Relaxed point defects in LaLuS3 (Pnma)

Each is one defect in a periodic cell, named by the atoms that it adds and removes. Nearby atoms may have rearranged, and its site needn't be the most stable one. Unless it was free, the lattice is the bulk crystal's, which may come from another functional.

Br in place of one S atom (BrLa24Lu24S71, charge +1), relaxed in r2SCAN+rVV10:
120
Lattice="7.3286 -9.8213 -6.6766 -7.3286 -9.8213 -6.6766 0 9.8213 -13.3533" pbc="T T T"
S -0.314 -7.368 -24.279
Lu 0.005 -9.825 -23.365
Lu 0.002 -4.914 -23.364
S 2.296 -5.531 -22.171
S -1.371 -9.181 -21.221
S -1.369 -5.57 -21.22
S -3.295 -2.521 -21.011
S 4.007 -2.438 -20.926
La 0.682 -7.372 -20.247
Lu -3.674 -0.165 -20.115
Lu -3.669 -4.942 -20.037
Lu 3.644 -4.863 -20.002
Lu 3.65 0.006 -20.021
La -0.694 -12.28 -19.813
La -0.668 -2.495 -19.802
S 3.385 -7.363 -19.218
S 1.357 -0.641 -18.851
S 1.354 -10.455 -18.845
S 1.373 -4.277 -18.825
S -5.94 -0.633 -18.845
S -2.294 -10.466 -17.884
S -2.297 -4.291 -17.89
S 5.029 -4.253 -17.864
S -2.297 -0.691 -17.931
S 5.039 -0.63 -17.877
S -0.33 -7.369 -17.581
S -0.425 2.456 -17.572
La -4.342 -2.479 -16.907
La 2.971 -2.438 -16.901
Lu -0.014 -14.723 -16.697
Lu -0.014 -9.825 -16.683
Lu -0.012 -4.912 -16.682
Lu -0.023 -0.011 -16.712
La -2.984 -7.366 -16.461
La 4.336 -7.355 -16.486
La 4.349 2.442 -16.469
La -2.912 2.463 -16.139
S 0.342 -12.279 -15.783
S -6.996 -2.456 -15.804
S 0.315 -2.456 -15.796
S 2.279 -9.159 -15.509
S -5.043 -5.547 -15.507
S 2.284 -5.545 -15.507
S -5.03 0.631 -15.499
S 2.279 0.628 -15.518
S 2.276 4.246 -15.513
S -1.402 -15.37 -14.554
S -1.379 -9.18 -14.536
S -1.383 -5.55 -14.537
S 5.941 -5.544 -14.545
S -1.357 0.597 -14.503
S -1.348 4.316 -14.49
S -3.332 -2.466 -14.238
S 3.991 -2.454 -14.247
La 0.587 -17.179 -13.624
La 0.672 -7.356 -13.584
La 0.7 2.442 -13.574
Lu -3.668 -9.816 -13.36
Lu 3.652 -9.784 -13.353
Lu -3.671 -4.918 -13.353
Lu 3.651 -4.903 -13.352
Lu 3.661 -0.007 -13.361
Lu -3.687 -0.038 -13.33
La -0.692 -12.27 -13.119
La -0.68 -2.464 -13.114
La -0.679 7.369 -13.116
S -4.015 -7.367 -12.471
S 3.315 -7.351 -12.455
S 3.335 2.442 -12.459
S 1.381 -14.097 -12.168
S 1.37 -10.461 -12.161
S -5.963 -4.27 -12.164
S 1.364 -4.271 -12.151
S 1.371 -0.638 -12.168
S 1.382 5.553 -12.168
S -2.285 -14.106 -11.212
S -2.306 -10.459 -11.198
S 5.03 -10.438 -11.205
S -2.31 -4.278 -11.191
S 5.03 -4.266 -11.202
S -2.295 -0.64 -11.193
S -0.333 -7.362 -10.909
S 6.995 -7.361 -10.896
S -0.343 2.459 -10.919
La -4.36 -12.303 -10.309
La -4.367 -2.44 -10.288
La 2.977 -12.253 -10.23
La 2.974 -2.447 -10.241
Lu -0.016 -9.816 -10.011
Lu -0.018 -4.908 -10
Lu 0.001 0.007 -10.016
Lu -0.005 4.91 -10.017
La -2.984 -7.357 -9.825
La 4.326 -7.367 -9.799
S 0.321 -12.277 -9.128
S 0.324 -2.451 -9.121
S 2.272 -9.178 -8.818
S -5.058 -9.128 -8.798
S -5.058 -5.583 -8.797
S 2.27 -5.561 -8.819
S 2.284 0.646 -8.828
S -1.413 -9.16 -7.865
S 5.934 -9.179 -7.871
S -1.413 -5.568 -7.855
S -1.382 0.659 -7.871
S 3.982 -2.455 -7.558
S -3.3 -2.388 -7.638
La 0.661 -7.367 -6.891
La 0.664 2.468 -6.907
Lu 3.647 -4.912 -6.679
Lu -3.674 -4.746 -6.748
La -0.668 -2.414 -6.447
S 3.309 -7.364 -5.772
Br -3.95 -7.367 -5.656
S 1.349 -4.281 -5.502
S 1.378 -0.627 -5.476
S -2.295 -4.219 -4.563
Lu -0.017 -4.904 -3.345
Lu -0.007 0.002 -3.337
S 0.347 -2.453 -2.44

Br in place of one S atom (BrLa12Lu12S35, atomic moments summing to 0.5 μB), relaxed in HSE06:
60
Lattice="-7.3286 0 6.6766 0 -9.8213 6.6766 7.3286 9.8213 6.6766" pbc="T T T"
Lu 0.006 -0.002 3.352
S 0.391 -2.458 4.25
S 2.29 0.685 4.546
S 2.224 4.294 4.559
S -1.369 -5.578 5.467
S -1.396 0.706 5.471
S -3.25 -2.523 5.649
La 0.616 -7.366 6.418
La 0.677 2.509 6.512
Lu -3.651 -0.166 6.576
Lu 3.621 -0.035 6.692
Lu 3.667 4.958 6.673
La -0.664 -2.53 6.902
S 3.381 2.457 7.48
Br -3.953 2.432 7.771
S 1.339 5.505 7.845
S 1.386 -4.298 7.883
S -5.936 -0.657 7.855
S 1.354 -0.673 7.873
S -2.26 -0.774 8.71
S -2.306 -4.311 8.808
S 5.044 9.139 8.805
S 5.064 5.531 8.851
S -0.342 -7.374 9.077
S -0.483 2.453 9.123
La -4.336 -2.457 9.726
La 2.96 7.264 9.671
La 2.953 -2.448 9.823
Lu -7.31 -4.915 10.009
Lu -0.02 -4.922 10.038
Lu -0.062 0.009 9.995
Lu -0.016 4.905 10.014
La -2.973 -7.373 10.208
La 4.346 2.437 10.179
La -2.89 2.613 10.714
S 0.306 -2.45 10.915
S 0.383 7.381 10.914
S 2.274 0.638 11.179
S 2.299 4.222 11.172
S -5.058 -9.095 11.251
S -5.037 -5.614 11.252
S 5.942 0.684 12.135
S -1.429 -5.6 12.157
S -1.336 0.62 12.238
S -1.259 4.417 12.284
S -3.257 -2.427 12.369
S 4.04 -2.432 12.42
La 0.713 2.467 13.098
Lu -3.662 -4.778 13.308
Lu 3.67 -0.004 13.339
Lu 3.664 4.891 13.319
La -0.66 -2.428 13.605
La -0.675 7.305 13.568
S 3.32 2.451 14.237
S 1.397 -0.67 14.556
S 1.417 5.563 14.561
S -2.299 -4.201 15.484
S -2.308 -0.643 15.514
S -0.33 2.453 15.764
Lu 0.007 0 16.69
